Relaxed point defects in Zn2HfO4 (P4122)

Each is one defect in a periodic cell, named by the atoms that it adds and removes. Nearby atoms may have rearranged, and its site needn't be the most stable one. Unless it was free, the lattice is the bulk crystal's, which may come from another functional.

One O vacancy (Hf16O63Zn32), relaxed in r2SCAN:
111
Lattice="6.1716 6.1716 -8.6096 6.1716 -6.1716 -8.6096 -6.1716 -6.1716 -8.6096" pbc="T T T"
Zn 4.781 -6.17 -23.673
Zn 7.69 -4.576 -22.584
O 4.594 -6.217 -21.583
Zn 4.577 -4.592 -20.441
O 2.95 -7.774 -19.447
O 6.228 -4.574 -19.355
Hf 7.625 -3.064 -19.423
O 2.968 -1.611 -19.445
O 2.963 -4.592 -19.25
Zn 4.586 -7.756 -18.288
Zn 4.61 -1.614 -18.277
Zn 10.748 -1.574 -18.308
O 1.6 -9.408 -17.297
O 1.558 -6.149 -17.266
Zn 6.152 -4.672 -17.288
O 1.604 -3.235 -17.283
O 7.762 -3.206 -17.327
Zn -0.007 -10.978 -17.203
O 4.61 0.036 -17.157
O 4.65 -6.14 -17.132
Hf 3.091 -4.821 -17.146
O 4.587 -3.245 -17.105
Zn 1.548 -7.772 -16.137
Zn 1.594 -1.604 -16.123
Zn 7.719 -1.589 -16.142
Zn 5.564 -6.571 -15.314
O -0.077 -10.766 -15.129
Hf -1.45 -9.248 -15.074
Zn -1.399 -6.164 -15.065
O 6.142 -4.667 -15.115
O -0.08 -4.599 -15.133
O 3.126 -4.492 -15.14
Hf -1.428 -3.07 -15.087
Zn 4.839 -0.07 -15.102
O 3.186 -7.826 -14.991
O -0.078 -7.738 -15.009
Hf 4.736 -3.193 -14.999
O -0.053 -1.564 -15.012
O 3.24 -1.597 -14.974
O 6.112 -1.631 -14.991
O 9.366 -1.594 -14.982
Zn 1.525 -4.55 -13.987
Zn 7.725 1.587 -13.979
O -1.626 -9.13 -13.001
Hf 3.095 -7.456 -12.97
O -1.589 -6.219 -12.981
O -1.614 -2.955 -13.007
O 4.561 -2.944 -12.955
O 4.607 -0.018 -12.985
O 1.613 -9.098 -12.863
Zn -0.012 -7.551 -12.919
O 1.533 -6.182 -12.863
O 4.622 -6.191 -12.906
Zn -0.008 -1.376 -12.92
Hf 3.084 -1.372 -12.918
Zn 6.163 -1.37 -12.914
Hf 9.251 -1.407 -12.911
O 1.555 -0.029 -12.855
O 7.731 -0.045 -12.852
O 7.766 -2.96 -12.818
O 1.583 -2.921 -12.829
Zn -1.578 -4.591 -11.854
Zn 4.588 -4.583 -11.799
Zn 4.617 1.595 -11.832
O 2.955 -7.74 -10.881
O 0.044 -7.744 -10.83
Zn 1.342 -6.167 -10.753
Hf 1.402 -3.07 -10.762
Hf 7.563 -3.074 -10.751
O 0.026 -1.565 -10.823
O 2.943 -1.583 -10.845
O 6.208 -1.561 -10.814
Zn 1.339 0.004 -10.755
Zn 7.554 0.005 -10.755
O 6.225 4.586 -10.791
O -3.223 -4.578 -10.691
O 0.033 -4.589 -10.705
O 2.933 -4.562 -10.67
O 6.215 -4.601 -10.673
O 2.974 1.616 -10.689
O 6.224 1.566 -10.692
Hf 7.607 3.074 -10.727
Zn 4.575 -1.572 -9.684
O -4.608 -6.146 -8.659
O 1.54 -6.123 -8.659
Hf -3.092 -4.8 -8.654
O 1.578 -3.209 -8.685
O 1.537 0.059 -8.68
Zn -0.009 -4.754 -8.601
Hf 3.065 -4.772 -8.605
Hf 3.063 1.399 -8.614
Zn 6.165 1.37 -8.606
O 4.586 -6.125 -8.549
O -1.616 -3.23 -8.517
O 4.544 -3.213 -8.529
O 4.59 0.049 -8.548
O 4.547 2.963 -8.536
Zn 1.469 -1.605 -7.489
O -2.997 -4.583 -6.547
O -0.072 -4.572 -6.504
O 3.189 -4.573 -6.537
O 3.199 1.604 -6.545
Hf -1.557 -3.167 -6.432
O 3.163 -1.607 -6.373
Zn 1.593 1.58 -5.357
O -1.555 -2.904 -4.399
Zn -0.054 -1.373 -4.251
Hf 3.066 -1.411 -4.298
O 1.572 -2.948 -4.21
O 1.538 -0.057 -4.228
Zn 1.342 -0.008 -2.144
